Relaxed structures from a DFT study of gaseous Al(tBu)3; name: tris(tert-butyl)aluminium

They can include metastable forms and fragments. An ion may have rearranged or come apart. Learned potentials proposed many of the starting structures.

The neutral form of Al(tBu)3 (1 Al, 12 C and 27 H atoms, singlet), relaxed in ωB97X-D3(BJ):
40
pbc="F F F"
Al -0.112 -0.176 -0.03
C -2.837 0.331 0.927
C -1.369 0.537 1.337
C -1.188 -0.027 2.754
C -1.061 2.049 1.373
H -3.105 -0.739 0.88
H -3.515 0.8 1.667
H -3.07 0.775 -0.051
H -0.161 0.097 3.132
H -1.86 0.495 3.463
H -1.435 -1.1 2.806
H -1.73 2.569 2.086
H -1.202 2.531 0.391
H -0.026 2.254 1.698
C 0.859 1.424 -2.106
C -0.287 0.406 -1.925
C -1.61 1.098 -2.28
C -0.082 -0.763 -2.904
H 1.85 0.987 -1.899
H 0.886 1.804 -3.146
H 0.741 2.304 -1.448
H -2.468 0.409 -2.211
H -1.824 1.963 -1.634
H -1.578 1.472 -3.322
H -0.11 -0.4 -3.95
H 0.883 -1.269 -2.763
H -0.875 -1.524 -2.807
C 1.178 -2.315 1.51
C 1.516 -1.162 0.55
C 2.341 -0.099 1.307
C 2.382 -1.727 -0.585
H 0.579 -3.1 1.015
H 0.618 -1.98 2.394
H 2.104 -2.8 1.875
H 2.643 0.736 0.651
H 3.273 -0.54 1.712
H 1.792 0.332 2.161
H 3.31 -2.17 -0.174
H 2.685 -0.957 -1.312
H 1.863 -2.525 -1.142

The cation of Al(tBu)3 (1 Al, 12 C and 27 H atoms, charge +1, doublet), relaxed in ωB97X-D3(BJ):
40
pbc="F F F"
Al -0.044 -0.185 0.098
C -0.861 2.204 1.397
C -1.234 0.71 1.387
C -2.738 0.524 1.139
C -0.886 0.095 2.76
H -1.124 2.717 0.459
H -1.41 2.719 2.205
H 0.214 2.371 1.589
H -3.024 -0.54 1.081
H -3.303 0.962 1.98
H -3.087 1.023 0.226
H -1.449 0.632 3.543
H 0.181 0.184 3.019
H -1.171 -0.966 2.828
C -1.84 1.189 -2.114
C -0.539 0.452 -1.997
C -0.463 -0.855 -2.744
C 0.707 1.315 -1.943
H -1.904 2.06 -1.448
H -1.913 1.57 -3.151
H -2.709 0.535 -1.954
H 0.473 -1.4 -2.578
H -1.321 -1.509 -2.523
H -0.519 -0.626 -3.827
H 0.79 1.85 -2.91
H 0.65 2.107 -1.175
H 1.635 0.738 -1.823
C 1.224 -2.386 1.312
C 1.576 -1.259 0.318
C 2.508 -0.231 1.006
C 2.299 -1.873 -0.885
H 0.539 -3.128 0.87
H 0.77 -2.015 2.243
H 2.144 -2.924 1.6
H 2.845 0.56 0.315
H 3.415 -0.74 1.378
H 2.046 0.258 1.881
H 3.237 -2.343 -0.544
H 2.58 -1.133 -1.651
H 1.704 -2.664 -1.368

The anion of Al(tBu)3 (1 Al, 12 C and 27 H atoms, charge -1, doublet), relaxed in ωB97X-D3(BJ):
40
pbc="F F F"
Al -0.395 -0.622 -0.106
C -2.926 0.503 0.985
C -1.42 0.509 1.286
C -1.241 -0.075 2.694
C -0.935 1.967 1.309
H -3.33 -0.524 0.987
H -3.488 1.088 1.748
H -3.162 0.94 0.002
H -0.195 -0.026 3.038
H -1.854 0.482 3.437
H -1.554 -1.133 2.737
H -1.471 2.558 2.087
H -1.108 2.476 0.347
H 0.143 2.046 1.53
C 0.824 1.406 -1.948
C -0.273 0.331 -1.935
C -1.607 1.005 -2.283
C 0.025 -0.679 -3.054
H 1.826 0.978 -1.783
H 0.857 1.937 -2.927
H 0.666 2.173 -1.17
H -2.443 0.284 -2.269
H -1.86 1.818 -1.583
H -1.572 1.453 -3.302
H 0.064 -0.175 -4.046
H 0.987 -1.195 -2.912
H -0.755 -1.459 -3.106
C 1.327 -2.307 1.645
C 1.463 -1.2 0.588
C 2.235 -0.026 1.21
C 2.311 -1.775 -0.555
H 0.804 -3.188 1.236
H 0.76 -1.977 2.53
H 2.327 -2.643 2.002
H 2.378 0.804 0.498
H 3.247 -0.344 1.549
H 1.718 0.387 2.092
H 3.283 -2.161 -0.175
H 2.543 -1.021 -1.325
H 1.799 -2.614 -1.059
